Relaxed crystal structures

PtIn8O8 (Fm-3m), relaxed in r2SCAN:
{"group": "Fm-3m", "cell": {"a": 10.257}, "sites": [["Pt", "4a", 0, 0, 0], ["In", "24e", 0.2559, 0, 0], ["In", "8c", 0.25, 0.25, 0.25], ["O", "32f", 0.3662, 0.3662, 0.3662]]}
